Relaxed surfaces of Y15Bi4Mg5AsSe15 (Pmm2)

Miller indices refer to the conventional cell with roughly a = 5.8 Å, b = 5.8 Å, c = 29.1 Å. A slab's termination, or an adsorbate's site, needn't be the most stable one. Unless it was free, the lattice is the bulk crystal's, which may come from another functional.

A (001) slab (1 As, 4 Bi, 5 Mg, 15 Se and 15 Y atoms), relaxed in r2SCAN+rVV10 with the first 24 atoms held:
40
Lattice="5.8137 0 0 0 5.8458 0 0 0 41.4761" pbc="T T F"
Y 2.907 0 13.441
Y 0 2.923 13.432
Se 0 0 13.524
Bi 2.907 2.923 13.756
Y 0 0 16.381
Se 2.907 0 16.453
Se 0 2.923 16.459
Mg 2.907 2.923 16.581
Se 0 0 19.332
Mg 2.907 0 19.274
Mg 0 2.923 19.279
Bi 2.907 2.923 19.347
Se 2.907 0 22.194
Y 0 0 22.288
Se 0 2.923 22.338
Y 2.907 2.923 22.374
Y 2.907 0 25.109
Mg 0 2.923 25.129
Se 0 0 25.161
Bi 2.907 2.923 25.43
Se 0 2.923 28.016
Y 0 0 28.057
Se 2.907 0 28.079
Mg 2.907 2.923 28.28
Bi 2.907 2.923 7.043
Se 0 0 7.726
Y 2.907 0 7.89
Y 0 2.923 7.891
Y 2.907 2.923 10.516
Y 0 0 10.637
Se 2.907 0 10.642
Se 0 2.923 10.64
Se 0 0 30.849
As 2.907 2.923 30.855
Y 2.907 0 30.996
Y 0 2.923 31.009
Y 0 0 33.582
Y 2.907 2.923 33.59
Se 2.907 0 33.977
Se 0 2.923 33.979

A (001) slab (1 As, 4 Bi, 5 Mg, 15 Se and 15 Y atoms), relaxed in r2SCAN+rVV10 with the first 24 atoms held:
40
Lattice="5.8137 0 0 0 5.8458 0 0 0 41.7881" pbc="T T F"
Y 2.907 2.923 13.318
Y 0 0 13.421
Se 2.907 0 13.46
Se 0 2.923 13.46
Se 0 0 16.393
Y 2.907 0 16.368
Y 0 2.923 16.358
Bi 2.907 2.923 16.358
Se 2.907 0 19.271
Se 0 2.923 19.268
Y 0 0 19.374
Y 2.907 2.923 19.385
Y 2.907 0 22.149
Y 0 2.923 22.14
Se 0 0 22.232
Bi 2.907 2.923 22.464
Y 0 0 25.089
Se 2.907 0 25.161
Se 0 2.923 25.167
Mg 2.907 2.923 25.289
Se 0 0 28.04
Mg 2.907 0 27.982
Mg 0 2.923 27.987
Bi 2.907 2.923 28.055
Se 2.907 0 7.582
Se 0 2.923 7.582
Y 0 0 7.916
Mg 2.907 2.923 7.947
As 2.907 2.923 10.507
Se 0 0 10.624
Y 2.907 0 10.559
Y 0 2.923 10.56
Y 0 0 30.947
Se 2.907 0 30.875
Se 0 2.923 30.985
Y 2.907 2.923 31.157
Y 2.907 0 33.711
Mg 0 2.923 33.689
Se 0 0 33.791
Bi 2.907 2.923 34.434
